Relaxed surfaces of Tb2VMnO8 (I-4m2)

Miller indices refer to the conventional cell with roughly a = 7.1 Å, c = 6.3 Å. A slab's termination, or an adsorbate's site, needn't be the most stable one. Unless it was free, the lattice is the bulk crystal's, which may come from another functional.

A (100) slab (3 Mn, 24 O, 6 Tb and 3 V atoms, net moment 6 μB), relaxed in r2SCAN+rVV10:
36
Lattice="6.2455 0 0 0 7.1146 0 0 0 25.1032" pbc="T T F"
O 4.286 0 7.727
O 3.565 3.557 7.737
V 3.131 0 8.918
O 1.988 1.3 8.861
O 5.812 2.281 8.921
Mn 4.669 3.557 8.936
O 5.812 4.834 8.921
O 1.988 5.815 8.861
Tb 6.202 0 9.066
Tb 1.588 3.557 9.067
O 4.178 0 10.299
O 3.633 3.557 10.3
O 0.459 0 11.268
O 1.114 3.557 11.251
Mn 1.553 0 12.552
Tb 4.655 0 12.552
O 2.621 1.294 12.552
O 5.167 2.25 12.552
V 0.007 3.557 12.552
Tb 3.148 3.557 12.552
O 5.167 4.864 12.552
O 2.621 5.821 12.552
O 0.459 0 13.835
O 1.114 3.557 13.852
O 4.178 0 14.804
O 3.633 3.557 14.804
Tb 6.202 0 16.037
Tb 1.588 3.557 16.036
V 3.131 0 16.185
O 1.988 1.3 16.242
O 5.812 2.281 16.183
Mn 4.669 3.557 16.167
O 5.812 4.834 16.183
O 1.988 5.815 16.242
O 4.286 0 17.376
O 3.565 3.557 17.366

A (310) slab (5 Mn, 40 O, 10 Tb and 5 V atoms, net moment 10 μB), relaxed in r2SCAN+rVV10 with the first 24 atoms held:
60
Lattice="6.2455 0 0 -3.1228 11.2492 0 0 0 27.9651" pbc="T T F"
O 2.643 4.598 11.894
O -2.026 10.837 12.19
Mn 1.561 3.375 12.302
Tb 4.684 3.375 12.302
O 1.097 7.162 12.415
O 2.643 2.151 12.71
O 5.149 1.237 13.015
O 3.602 7.467 13.329
V 0 0 13.427
Tb 3.123 0 13.427
O 0.48 3.783 13.526
O 2.026 10.012 13.84
O -0.48 9.098 14.144
O 4.219 4.087 14.44
Mn -1.561 7.874 14.552
Tb 1.561 7.874 14.552
O 1.097 0.412 14.664
O -0.48 6.651 14.96
O 2.026 5.737 15.264
O 3.602 0.717 15.578
Tb 0 4.5 15.677
V 3.123 4.5 15.677
O 3.602 8.282 15.775
O 2.026 3.262 16.089
O 4.386 1.997 7.716
O 1.925 3.329 8.426
V 3.15 2.247 8.843
O 0.482 9.667 8.865
Tb 0.019 2.143 9.045
O 2.071 0.911 9.217
O 5.849 0.015 9.576
O 1.169 6.317 9.988
Mn 1.562 10.069 10.008
Tb -1.506 10.127 10.126
O 4.214 2.696 10.161
O 2.714 8.864 10.395
O -1.11 7.927 10.641
O 0.469 2.928 11.098
V 0.03 6.717 11.123
Tb 3.103 6.772 11.237
O 0.528 10.503 11.297
O -1.121 5.477 11.492
O -0.448 2.372 16.469
Tb 1.563 1.11 16.74
O 1.042 8.626 16.679
Mn 4.646 1.163 16.856
O 4.23 4.944 16.9
O 2.666 11.208 17.286
O -1.153 10.301 17.629
O 0.476 5.19 17.819
Tb 3.047 8.998 17.855
O 3.552 1.57 17.995
V -0.011 9.054 17.982
O -1.178 7.846 18.454
O 2.596 6.924 18.706
Tb -1.578 5.723 18.933
Mn 1.537 5.615 19.121
O 1.121 9.451 19.117
O 2.742 4.54 19.527
O 0.332 5.886 20.24
